Relaxed surfaces of PdSbSe (P213)

Miller indices refer to the conventional cell with roughly a = 6.3 Å. A slab's termination, or an adsorbate's site, needn't be the most stable one. Unless it was free, the lattice is the bulk crystal's, which may come from another functional.

A (100) slab (8 Pd, 8 Sb and 8 Se atoms), relaxed in PBEsol:
24
Lattice="6.3126 0 0 0 6.3126 0 0 0 25.3374" pbc="T T F"
Sb 5.74 2.453 7.162
Se 2.48 3.94 7.213
Pd 4.781 4.742 8.029
Pd 1.733 1.691 8.109
Se 4.095 0.874 8.545
Sb 0.899 5.525 8.582
Sb 3.832 3.951 10.341
Se 0.671 2.385 10.373
Pd 4.636 1.554 11.083
Pd 1.414 4.722 11.118
Sb 2.227 0.822 11.847
Se 5.367 5.505 11.878
Sb 5.383 2.335 13.49
Se 2.211 3.964 13.46
Pd 4.57 4.747 14.22
Pd 1.48 1.603 14.254
Se 3.828 0.772 14.964
Sb 0.676 5.518 14.996
Se 0.939 2.283 16.792
Sb 4.055 3.944 16.755
Pd 4.889 1.465 17.228
Pd 1.625 4.726 17.308
Se 5.637 5.529 18.124
Sb 2.584 0.703 18.175

A (210) slab (16 Pd, 16 Sb and 16 Se atoms), relaxed in PBEsol with the first 17 atoms held:
48
Lattice="6.3126 0 0 0 14.1155 0 0 0 25.5816" pbc="T T F"
Se 2.327 9.51 10.725
Se 5.484 11.663 11.323
Se 3.985 1.112 11.395
Pd 4.699 9.223 11.746
Pd 1.614 2.101 11.778
Sb 5.529 3.183 12.085
Sb 3.94 6.707 12.076
Sb 0.784 8.82 12.795
Sb 2.372 12.344 12.786
Pd 1.542 6.304 13.125
Pd 4.77 13.426 13.093
Se 0.829 0.299 13.476
Se 2.327 3.864 13.548
Se 5.484 6.017 14.146
Se 3.985 9.582 14.218
Pd 4.699 3.577 14.569
Pd 1.614 10.571 14.601
Sb 2.484 9.479 7.399
Se 2.582 0.767 7.699
Pd 4.812 10.554 7.854
Se 0.818 11.478 7.891
Pd 0.88 2.452 8.181
Se 5 3.332 8.342
Se 3.883 6.603 8.525
Pd 4.733 0.917 9.012
Pd 1.685 7.682 9.13
Sb 3.907 12.518 9.248
Sb 5.499 8.547 9.253
Sb 0.871 0.39 9.833
Sb 2.233 3.815 9.886
Pd 4.658 4.913 10.288
Pd 1.542 11.981 10.339
Se 0.753 5.888 10.656
Sb 5.524 11.647 14.853
Sb 3.946 1.026 15.054
Sb 0.765 3.043 15.601
Sb 2.484 6.871 15.592
Pd 1.463 0.531 15.914
Pd 4.96 7.857 15.885
Se 0.945 8.902 16.388
Se 2.162 12.278 16.538
Se 5.48 0.328 17.052
Se 4.079 4.029 17.054
Pd 1.754 4.918 17.064
Pd 4.581 12.076 17.2
Sb 5.756 5.986 17.592
Sb 4.459 9.54 17.916
Sb 0.414 11.239 18.433
